Relaxed structures from a DFT study of these cases:
- W on In's site with added H near the interface of amorphous HfO2 on amorphous In3GaZn2O8
- W on In's site near the interface of amorphous HfO2 on amorphous In3GaZn2O8

They can include metastable forms and reference structures, such as a clean host or a free molecule. Learned potentials proposed many of the starting structures, and made any amorphous part.

A periodic cell (Ga10Hf40In29O160WZn20, charge -1), relaxed in HSE06:
260
Lattice="11 0 0 0 11 0 0 0 26.6804" pbc="T T T"
In 1.746 9.226 0.236
O 4.359 5.765 0.307
O 5.1 0.001 0.452
Ga 0.827 4.077 0.738
O 3.51 8.278 0.687
O 10.497 5.385 0.875
In 9.642 1.812 0.961
Zn 5.165 1.863 1.073
O 0.45 7.755 1.083
O 7.046 5.289 1.415
Zn 6.921 7.365 1.391
O 8.872 7.362 1.519
O 7.409 9.694 1.463
In 1.95 0.943 1.849
In 9.611 9.404 1.786
O 0.712 10.22 1.819
O 0.63 2.567 1.875
O 1.959 5.077 1.92
In 4.909 9.521 1.929
In 3.696 6.525 2.1
In 8.925 5.266 2.336
Zn 7.261 0.374 2.436
O 3.618 2.145 2.365
Ga 0.767 6.463 2.399
O 9.261 0.396 2.493
O 6.485 2.257 2.515
Zn 5.999 4.113 2.502
O 9.203 3.199 2.732
O 5.425 7.625 2.731
O 3.154 10.425 2.828
Zn 3.05 3.803 3.187
O 2.149 7.376 3.254
O 4.623 5.032 3.428
O 10.52 5.956 3.638
In 1.542 9.291 3.606
O 5.77 10.667 3.585
Zn 4.228 0.856 3.807
O 10.292 9.066 3.848
Zn 7.839 2.436 3.972
In 0.023 3.291 3.992
O 7.898 5.596 4.207
O 0.648 1.241 4.344
In 9.969 0.035 4.6
In 5.816 6.571 4.634
O 1.884 3.951 4.68
In 9.31 7.378 4.702
O 8.035 0.652 4.948
O 7.34 8.057 4.941
In 6.66 9.898 5.349
O 3.514 1.301 5.499
O 9.779 3.619 5.622
O 3.859 6.896 5.607
O 1.938 9.508 5.622
O 7.067 3.08 5.676
Ga 8.102 4.642 5.824
In 2.646 5.214 6.108
In 1.57 0.986 6.235
O 6.344 5.494 6.342
Ga 3.337 8.479 6.347
O 4.789 9.657 6.429
O 10.064 7.883 6.588
O 10.727 10.873 6.643
Ga 4.323 0.401 6.878
In 7.668 1.433 6.928
Zn 5.518 3.608 6.871
Zn 0.573 9.051 7.079
O 7.461 10.372 7.24
O 1.005 5.353 7.342
O 5.602 1.579 7.428
O 3.846 4.299 7.496
O 8.823 5.271 7.459
In 10.576 3.856 7.622
O 0.884 2.15 7.937
Ga 9.231 6.99 7.909
O 2.391 8.136 7.921
O 2.839 0.273 7.955
O 9.111 2.264 8.123
Zn 6.495 6.043 8.137
In 10.39 0.547 8.614
Zn 1.483 6.551 8.74
O 6.352 4.087 8.842
O 7.661 7.555 8.783
O 0.584 9.716 9.14
In 7.101 9.681 9.105
O 10.512 6.977 9.301
Zn 5.465 1.428 9.4
Zn 2.185 1.948 9.373
In 4.309 4.554 9.53
In 2.76 9.838 9.5
In 8.051 3.373 9.743
O 5.327 6.458 9.714
O 7.315 1.253 9.792
O 10.05 4.246 9.8
O 9.086 10.06 9.797
O 5.067 10.492 9.785
O 4.021 2.537 9.908
O 2.657 5.841 10.19
Ga 10.391 8.709 10.155
O 10.516 1.151 10.599
In 3.821 7.596 10.697
O 2.419 0.469 10.81
Ga 9.822 5.901 10.806
In 6.956 7.049 10.976
O 1.687 3.075 11.14
O 8.03 5.341 11.209
O 6.734 9.083 11.185
In 8.588 0.675 11.291
O 9.236 7.736 11.337
O 1.003 7.849 11.354
In 10.667 3.052 11.581
Ga 5.465 10.371 11.623
O 8.563 2.771 11.79
Zn 0.874 0.394 11.939
In 3.596 2.065 11.934
In 2.006 4.957 12.017
O 3.994 4.224 12.084
O 10.858 5.237 12.202
O 5.539 1.117 12.316
O 5.195 6.897 12.443
O 2.639 9.39 12.798
O 10.916 9.782 12.786
Zn 8.071 4.267 12.939
W 1.175 8.395 13.046
O 8.014 10.745 13.011
In 8.963 8.845 13.08
O 10.867 1.575 13.177
Ga 4.949 5.236 13.238
O 2.042 6.624 13.491
O 5.226 9.955 13.515
O 2.675 1.22 13.585
O 6.367 4.234 13.772
O 1.288 4 13.93
O 10.605 7.551 13.925
Zn 5.749 8.102 13.931
O 7.612 7.703 14.038
Hf 6.378 0.532 14.256
Zn 3.348 10.493 14.262
O 9.218 4.716 14.428
Hf 0.073 5.614 14.429
Zn 9.826 0.837 14.724
Hf 1.22 2.15 14.692
O 4.291 5.401 14.98
O 1.811 8.574 15.029
O 5.203 2.007 15.114
O 8.103 0.535 15.385
O 0.508 0.105 15.463
Zn 8.291 6.75 15.535
Hf 3.045 7.004 15.543
O 4.788 8.105 15.623
O 10.452 2.576 15.654
Hf 5.8 3.973 15.758
O 1.511 5.772 16.023
O 5.835 10.799 16.116
O 3.114 10.723 16.194
O 2.471 2.417 16.262
O 10.028 6.025 16.281
O 7.477 2.876 16.353
Hf 9.238 3.961 16.441
O 6.949 5.507 16.382
Hf 1.305 9.82 16.678
Hf 4.3 1.262 16.838
O 7.635 8.004 17.02
Hf 5.787 8.983 17.173
Hf 7.789 0.991 17.327
O 4.662 3.46 17.331
O 2.553 7.769 17.436
O 10.806 8.344 17.421
O 0.089 4.149 17.657
Hf 0.615 6.453 17.75
O 9.478 10.735 17.657
Hf 1.971 3.365 17.936
O 8.607 4.705 18.224
O 5.925 1.323 18.277
O 9.217 2.118 18.257
Hf 9.022 8.861 18.334
Hf 7.067 6.08 18.352
O 5.314 7.439 18.399
O 4.481 9.94 18.493
O 7.206 10.088 18.48
O 1.3 10.731 18.506
O 3.349 1.937 18.671
O 2.159 5.181 18.794
O 0.879 2.172 19.144
Hf 10.476 0.597 19.25
O 5.957 4.871 19.322
Hf 5.231 3.049 19.433
Hf 3.587 8.17 19.375
Hf 10.018 3.711 19.46
O 10.657 5.904 19.544
O 8.345 7.244 19.483
O 1.46 7.734 19.776
O 10.002 9.543 19.991
Hf 5.885 10.731 20.02
Hf 2.491 0.712 20.091
O 6.821 2.491 20.478
O 4.513 1.073 20.703
O 9.811 1.965 20.708
O 8.677 4.549 20.721
Hf 1.511 5.804 20.688
O 3.616 6.615 20.666
O 2.712 9.736 20.72
O 5.08 9.076 20.889
O 0.634 0.216 21.011
O 4.291 3.726 21.134
O 0.446 4.026 21.057
Hf 9.286 6.377 21.162
Hf 0.696 9.107 21.204
O 7.33 10.674 21.347
O 2.291 1.966 21.707
O 0.095 7.002 21.908
Hf 7.476 3.516 21.994
Hf 0.303 2.168 22.09
O 8.026 7.645 22.083
Hf 4.4 5.526 22.228
O 6.412 5.237 22.378
Hf 4.149 2.182 22.64
O 2.265 5.66 22.552
Hf 3.91 9.153 22.581
Hf 8.208 9.562 22.649
O 1.969 8.585 22.806
O 10.223 9.418 22.782
O 4.194 0.057 23.082
O 8.858 5.393 23.063
O 6.19 2.379 23.223
O 4.816 7.392 23.25
O 8.905 2.649 23.251
O 4.046 4.077 23.621
O 0.593 0.701 23.702
O 0.432 3.275 23.807
Hf 7.268 6.62 23.803
Hf 1.353 6.899 23.842
O 7.29 8.682 24.245
O 8.637 10.952 24.201
O 3.217 1.854 24.529
Hf 9.721 4.241 24.55
Hf 7.546 1.721 24.651
Hf 10.508 10.27 24.688
O 3.778 9.216 24.815
O 6.153 0.211 24.874
O 10.943 5.927 24.896
O 5.769 5.817 24.984
O 2.821 6.334 25.039
Hf 4.144 0.139 25.225
Hf 1.171 1.92 25.245
O 0.595 8.526 25.216
O 8.027 3.54 25.44
O 8.43 6.269 25.456
Hf 3.861 4.336 25.596
Hf 4.508 7.404 25.588
Hf 7.285 9.935 26.078
O 10.861 0.587 26.171
O 10.588 3.123 26.182
O 9.295 9.178 26.193
O 5.283 3.16 26.337
O 2.162 3.526 26.254
Zn 6.747 4.682 26.304
O 2.398 0.297 26.441
Hf 10.032 7.129 26.36
O 6.081 8.294 26.526
O 7.972 0.981 26.572

A periodic cell (Ga10HHf40In29O160WZn20, charge +2), relaxed in r2SCAN:
261
Lattice="11 0 0 0 11 0 0 0 26.6804" pbc="T T T"
O 4.351 5.718 0.347
In 1.724 9.222 0.261
O 5.059 0.008 0.509
Ga 0.844 4.073 0.742
O 3.481 8.246 0.735
O 10.516 5.387 0.929
In 9.638 1.823 0.964
Zn 5.103 1.877 1.061
O 0.401 7.785 1.141
O 7.008 5.293 1.447
Zn 6.912 7.376 1.415
O 7.408 9.653 1.483
O 8.857 7.341 1.579
In 9.612 9.389 1.804
In 1.914 0.945 1.913
O 0.598 2.595 1.917
O 0.706 10.218 1.898
O 1.946 5.052 1.981
In 4.887 9.508 1.953
In 3.667 6.508 2.124
Zn 7.234 0.437 2.254
O 3.582 2.168 2.373
In 8.892 5.28 2.361
Ga 0.74 6.454 2.413
O 9.236 0.4 2.5
O 6.42 2.285 2.529
Zn 5.914 4.129 2.482
O 9.149 3.21 2.77
O 5.405 7.616 2.766
O 3.147 10.421 2.914
Zn 3.027 3.792 3.255
O 2.121 7.337 3.321
O 4.593 5.034 3.503
O 5.806 10.727 3.537
O 10.52 5.942 3.686
In 1.546 9.264 3.679
Zn 4.268 0.889 3.777
O 10.279 9.102 3.911
Zn 7.751 2.467 3.979
In 10.994 3.39 3.971
O 0.643 1.3 4.303
O 7.912 5.677 4.257
In 9.949 0.115 4.558
In 5.817 6.631 4.648
In 9.292 7.401 4.726
O 1.872 3.924 4.773
O 7.338 8.141 4.931
O 8.039 0.753 4.977
In 6.677 10 5.305
O 3.512 1.381 5.434
O 9.803 3.727 5.633
O 7.068 3.165 5.698
O 3.874 6.979 5.671
O 1.87 9.402 5.735
Ga 8.109 4.707 5.869
In 2.644 5.307 6.104
In 1.567 1.179 6.192
O 6.344 5.584 6.366
O 4.79 9.753 6.369
Ga 3.365 8.544 6.466
O 10.72 0.013 6.606
O 9.993 7.967 6.628
Ga 4.305 0.487 6.834
Zn 5.499 3.698 6.895
In 7.653 1.514 6.986
Zn 0.438 9.188 7.089
O 7.491 10.433 7.189
O 1.011 5.569 7.345
O 5.571 1.678 7.366
O 3.822 4.395 7.517
O 8.85 5.342 7.504
In 10.618 4.008 7.617
O 2.788 0.373 7.863
O 0.891 2.296 7.898
Ga 9.24 7.058 7.989
O 9.151 2.404 8.076
Zn 6.289 6.189 8.142
O 2.688 8.23 8.184
In 10.385 0.675 8.571
O 6.305 4.255 8.831
Zn 1.522 6.724 8.776
O 7.595 7.582 8.764
In 7.02 9.66 9.009
O 0.535 9.754 9.12
Zn 2.156 2.059 9.325
Zn 5.431 1.473 9.357
O 10.56 7.143 9.384
In 2.793 9.958 9.443
O 5.154 10.512 9.543
O 7.291 1.498 9.628
In 4.267 4.632 9.583
In 8.052 3.557 9.685
O 8.955 10.171 9.711
O 3.982 2.579 9.814
O 10.111 4.344 9.801
O 5.16 6.613 9.79
O 2.539 5.914 10.266
Ga 10.26 8.928 10.26
O 10.449 1.209 10.553
O 2.354 0.587 10.705
Ga 9.828 5.965 10.813
In 6.907 7.024 10.918
In 8.438 0.787 11.17
O 1.64 3.095 11.163
O 8.031 5.324 11.18
O 9.119 7.716 11.292
O 6.757 9.117 11.27
O 3.663 9.258 11.269
In 3.699 7.276 11.389
Ga 5.228 10.215 11.514
In 10.623 3.063 11.582
O 8.551 2.826 11.742
Zn 0.818 0.384 11.828
In 3.622 2.052 11.864
O 4.066 4.191 11.963
In 1.998 4.913 12.076
O 1.442 7.988 12.065
O 5.445 0.96 12.2
O 10.864 5.363 12.239
O 10.525 9.735 12.168
O 5.491 6.775 12.554
In 8.517 8.999 12.818
Zn 7.935 4.225 12.919
H 1.839 10.235 12.998
O 7.95 10.982 12.973
O 10.909 1.485 13.184
Ga 4.826 5.168 13.33
O 3.048 6.344 13.321
W 0.746 8.816 13.454
O 2.74 1.346 13.607
O 5.084 9.886 13.594
O 6.284 4.129 13.796
O 1.216 4.064 13.955
O 10.494 7.557 13.984
Zn 5.745 8.077 14.005
Zn 3.242 10.504 14.143
O 7.627 7.834 14.177
Hf 6.279 0.437 14.252
O 9.228 4.398 14.393
Hf 10.855 5.567 14.402
Hf 1.234 2.24 14.617
Zn 9.795 0.609 14.67
O 2.102 8.474 14.696
O 0.185 10.111 14.965
O 5.153 1.891 15.124
O 4.295 5.129 15.184
O 8.04 0.294 15.396
Hf 3.165 6.788 15.414
Zn 8.223 6.74 15.594
O 10.492 2.212 15.703
O 4.815 7.934 15.675
Hf 5.817 3.816 15.8
O 1.377 5.916 15.817
O 2.893 10.709 16.089
O 5.731 10.683 16.138
O 9.897 5.875 16.249
O 2.416 2.368 16.253
O 7.501 2.696 16.326
Hf 9.26 3.727 16.449
O 6.944 5.393 16.372
Hf 1.322 9.543 16.736
Hf 4.251 1.11 16.854
O 7.588 7.882 17.086
Hf 5.765 8.884 17.208
Hf 7.776 0.836 17.314
O 2.432 7.84 17.302
O 4.643 3.301 17.364
O 10.731 8.184 17.412
O 0.116 4.05 17.578
O 9.48 10.618 17.646
Hf 0.559 6.319 17.693
Hf 2.003 3.26 17.959
O 9.224 2.022 18.226
O 8.599 4.562 18.196
O 5.92 1.205 18.294
Hf 7.061 5.956 18.346
O 5.244 7.346 18.417
Hf 8.99 8.756 18.369
O 1.244 10.595 18.431
O 4.418 9.897 18.463
O 7.191 9.981 18.503
O 3.324 1.787 18.666
O 2.145 5.159 18.694
O 0.868 2.069 19.134
Hf 10.454 0.507 19.237
O 5.949 4.756 19.324
Hf 5.222 2.931 19.442
Hf 3.571 8.12 19.4
Hf 10.011 3.623 19.456
O 10.639 5.809 19.514
O 8.314 7.125 19.5
O 1.456 7.678 19.761
O 9.972 9.447 20.011
Hf 5.877 10.676 20.032
Hf 2.474 0.626 20.118
O 6.816 2.377 20.493
O 3.596 6.528 20.649
O 4.493 1.004 20.723
O 9.791 1.895 20.704
O 8.683 4.461 20.732
Hf 1.505 5.744 20.662
O 2.683 9.669 20.741
O 5.038 9.005 20.868
O 0.605 0.135 21.002
O 0.472 3.943 21.028
O 4.264 3.648 21.131
Hf 9.265 6.306 21.172
Hf 0.671 9.027 21.219
O 7.301 10.612 21.375
O 2.272 1.88 21.722
O 0.082 6.937 21.887
Hf 7.461 3.431 21.994
Hf 0.285 2.1 22.093
O 8.012 7.595 22.096
Hf 4.389 5.456 22.215
O 6.402 5.165 22.382
O 2.244 5.602 22.546
Hf 3.891 9.096 22.601
Hf 4.134 2.12 22.655
Hf 8.191 9.508 22.679
O 1.951 8.526 22.83
O 10.207 9.366 22.811
O 8.85 5.35 23.087
O 4.191 10.996 23.107
O 6.172 2.322 23.252
O 8.884 2.586 23.274
O 4.799 7.336 23.259
O 4.027 4.026 23.625
O 0.589 0.647 23.722
O 0.426 3.225 23.807
Hf 7.246 6.566 23.809
Hf 1.348 6.831 23.85
O 7.259 8.627 24.272
O 8.606 10.904 24.263
Hf 9.721 4.184 24.545
O 3.205 1.804 24.55
Hf 7.511 1.692 24.695
Hf 10.498 10.227 24.705
O 6.131 0.167 24.924
O 10.926 5.878 24.921
O 3.741 9.167 24.855
O 5.75 5.771 25.007
O 2.806 6.277 25.065
O 0.576 8.474 25.247
Hf 4.125 0.092 25.255
Hf 1.169 1.88 25.261
O 8.047 3.498 25.494
O 8.396 6.258 25.5
Hf 3.874 4.293 25.602
Hf 4.487 7.359 25.608
Hf 7.282 9.877 26.084
O 10.84 0.56 26.203
O 10.606 3.117 26.203
O 9.287 9.141 26.227
O 5.324 3.122 26.315
O 2.182 3.48 26.288
Zn 6.775 4.68 26.321
Hf 10.025 7.098 26.366
O 2.379 0.278 26.49
O 6.039 8.279 26.567
O 7.924 0.956 26.66

A periodic cell (Ga10HHf40In29O160WZn20, charge +4), relaxed in r2SCAN:
261
Lattice="11 0 0 0 11 0 0 0 26.6804" pbc="T T T"
O 4.355 5.719 0.348
In 1.726 9.236 0.251
O 5.081 10.99 0.511
Ga 0.842 4.066 0.736
O 3.465 8.242 0.748
In 9.645 1.813 0.932
O 10.514 5.383 0.921
Zn 5.059 1.862 1.032
O 0.406 7.772 1.156
O 6.992 5.288 1.446
Zn 6.923 7.389 1.433
O 7.422 9.624 1.484
O 8.862 7.324 1.723
In 9.625 9.38 1.78
In 1.892 0.941 1.933
O 0.579 2.604 1.919
In 4.874 9.482 1.944
O 0.709 10.203 1.907
O 1.947 5.024 1.995
In 3.656 6.495 2.117
Zn 7.212 0.422 2.18
In 8.875 5.207 2.316
O 3.567 2.154 2.373
Zn 5.867 4.1 2.409
Ga 0.73 6.419 2.411
O 9.233 0.391 2.458
O 6.37 2.252 2.517
O 9.134 3.165 2.802
O 5.392 7.587 2.782
O 3.146 10.41 2.93
Zn 2.998 3.769 3.253
O 2.11 7.279 3.356
O 4.584 4.993 3.515
O 5.803 10.688 3.532
O 10.531 5.802 3.677
In 1.572 9.222 3.665
Zn 4.288 0.882 3.755
Zn 7.7 2.396 3.927
O 10.299 9.078 3.914
In 10.984 3.41 3.965
O 0.683 1.296 4.251
O 7.918 5.566 4.279
In 9.97 0.127 4.455
In 5.82 6.518 4.624
In 9.239 7.346 4.553
O 1.881 3.831 4.83
O 8.024 0.654 4.909
O 7.296 8.028 4.96
In 6.642 9.898 5.273
O 3.554 1.372 5.439
O 7.061 3.069 5.686
O 9.815 3.58 5.723
O 3.942 6.9 5.747
O 1.882 9.295 5.755
Ga 8.126 4.588 5.872
In 1.576 1.214 6.143
In 2.726 5.221 6.103
O 6.358 5.468 6.409
O 4.777 9.697 6.418
O 10.679 0.043 6.512
O 9.943 7.766 6.492
Ga 3.371 8.463 6.508
Ga 4.319 0.448 6.822
Zn 0.251 9.142 6.812
In 7.706 1.384 6.856
Zn 5.52 3.588 6.899
O 7.48 10.313 7.175
O 1.096 5.508 7.339
O 5.646 1.539 7.406
In 10.716 3.977 7.614
O 3.873 4.305 7.567
O 8.79 5.122 7.605
O 2.798 0.414 7.851
O 0.843 2.22 7.92
Ga 9.194 6.906 7.873
Zn 6.205 6.335 8.016
O 2.864 8.086 8.295
O 8.889 2.097 8.364
In 10.417 0.577 8.558
O 7.648 7.504 8.724
Zn 1.572 6.65 8.779
O 0.523 9.65 8.787
O 6.263 3.74 8.977
In 7.181 9.574 9.042
O 10.52 6.972 9.213
Zn 5.704 1.831 9.35
Zn 2.176 1.987 9.338
In 2.576 9.948 9.316
In 8.197 3.76 9.58
In 4.292 4.526 9.641
O 10.257 4.289 9.749
O 5.409 6.392 9.742
O 9.14 10.067 9.694
O 3.996 2.455 9.89
Ga 10.413 8.717 10.025
O 6.677 0.393 10.095
O 4.48 9.546 10.182
O 2.701 5.974 10.294
O 10.532 1.083 10.582
O 2.317 0.437 10.723
Ga 9.963 5.972 10.803
In 3.996 7.599 10.794
In 8.52 0.657 11.147
O 1.701 3.023 11.123
O 8.174 5.331 11.142
In 7.076 7.037 11.066
O 0.934 8.084 11.113
O 6.833 9.044 11.153
O 9.287 7.765 11.294
O 8.472 2.745 11.509
In 10.646 3.012 11.524
Ga 5.561 10.396 11.506
In 3.561 1.95 11.926
Zn 0.882 0.412 11.988
O 4.063 4.177 11.998
In 2.058 4.868 12.034
O 10.92 5.198 12.167
O 5.454 1.099 12.346
O 5.3 6.855 12.427
O 3.026 8.766 12.403
Zn 8.101 4.134 12.882
W 1.329 8.302 12.894
O 0.171 9.799 12.927
O 8.136 10.787 12.983
In 9.068 8.878 13.078
O 10.789 1.616 13.162
Ga 5.012 5.181 13.196
O 2.041 6.538 13.435
O 2.516 0.957 13.507
O 5.258 9.915 13.484
O 6.42 4.184 13.739
O 10.722 7.492 13.754
O 1.335 3.937 13.922
O 7.696 7.631 13.921
Zn 5.837 8.1 13.933
Hf 6.318 0.517 14.269
O 9.302 4.51 14.336
Zn 3.407 10.317 14.28
Hf 0.07 5.561 14.388
H 0.441 10.381 14.52
Zn 9.646 0.964 14.616
Hf 1.212 2.123 14.693
O 2.032 8.756 14.751
O 4.281 5.382 14.901
O 5.148 1.994 15.087
O 8.036 0.475 15.402
Hf 3.077 7.006 15.423
O 0.347 10.875 15.359
Zn 8.253 6.763 15.535
O 4.816 8.077 15.584
O 10.49 2.444 15.701
Hf 5.797 3.949 15.753
O 1.5 5.847 15.945
O 5.733 10.766 16.086
O 2.45 2.412 16.238
O 9.988 5.987 16.174
O 3.031 10.758 16.193
O 7.475 2.854 16.311
O 6.918 5.509 16.345
Hf 9.251 3.909 16.43
Hf 4.282 1.238 16.847
Hf 1.395 9.681 16.818
O 7.627 8.009 16.982
Hf 5.777 8.974 17.177
Hf 7.788 0.987 17.349
O 4.646 3.459 17.315
O 2.489 7.902 17.281
O 10.78 8.308 17.379
O 0.102 4.162 17.604
Hf 0.584 6.413 17.719
O 9.473 10.747 17.675
Hf 1.991 3.36 17.936
O 9.206 2.152 18.236
O 8.614 4.719 18.177
O 5.922 1.315 18.265
Hf 7.055 6.067 18.337
Hf 9.008 8.861 18.333
O 5.275 7.419 18.372
O 4.463 9.949 18.486
O 7.19 10.076 18.468
O 1.297 10.699 18.496
O 3.344 1.92 18.672
O 2.156 5.217 18.734
O 0.866 2.164 19.115
Hf 10.458 0.607 19.267
O 5.972 4.852 19.328
Hf 5.231 3.038 19.437
Hf 3.623 8.181 19.432
Hf 10.018 3.726 19.453
O 10.646 5.905 19.52
O 8.318 7.242 19.472
O 1.491 7.746 19.736
O 10.011 9.519 19.98
Hf 5.884 10.731 20.03
Hf 2.495 0.711 20.119
O 6.82 2.442 20.473
O 4.506 1.056 20.721
O 9.791 1.981 20.706
O 8.671 4.55 20.719
Hf 1.515 5.809 20.674
O 3.624 6.592 20.669
O 2.701 9.742 20.751
O 5.058 9.051 20.879
O 0.617 0.218 21.013
O 0.465 4.018 21.035
O 4.291 3.705 21.136
Hf 9.266 6.388 21.161
Hf 0.689 9.098 21.208
O 7.32 10.658 21.363
O 2.285 1.957 21.727
O 0.093 7.002 21.881
Hf 7.483 3.474 21.985
Hf 0.295 2.166 22.097
O 7.994 7.639 22.096
Hf 4.406 5.5 22.231
O 6.418 5.198 22.396
O 2.259 5.646 22.55
Hf 3.895 9.137 22.61
Hf 4.149 2.162 22.658
Hf 8.184 9.549 22.68
O 1.954 8.573 22.831
O 10.2 9.413 22.793
O 4.196 0.034 23.112
O 8.872 5.402 23.094
O 6.193 2.356 23.245
O 8.9 2.624 23.273
O 4.806 7.375 23.276
O 4.035 4.056 23.626
O 0.59 0.677 23.723
O 0.446 3.262 23.819
Hf 7.259 6.592 23.816
Hf 1.356 6.871 23.846
O 7.268 8.651 24.285
O 8.611 10.928 24.278
Hf 9.728 4.205 24.54
O 3.218 1.837 24.56
Hf 7.515 1.714 24.691
Hf 10.504 10.249 24.694
O 6.135 0.19 24.923
O 10.932 5.91 24.919
O 3.739 9.191 24.865
O 5.755 5.794 25.003
O 2.804 6.298 25.073
Hf 4.131 0.115 25.253
Hf 1.182 1.892 25.261
O 0.577 8.493 25.251
O 8.062 3.507 25.507
O 8.397 6.274 25.533
Hf 3.869 4.304 25.6
Hf 4.488 7.372 25.601
Hf 7.274 9.88 26.08
O 10.854 0.557 26.208
O 10.61 3.119 26.197
O 9.287 9.129 26.241
O 5.323 3.14 26.33
O 2.185 3.49 26.295
Zn 6.777 4.699 26.301
Hf 10.044 7.098 26.36
O 2.392 0.297 26.505
O 6.031 8.282 26.585
O 7.91 0.959 26.675
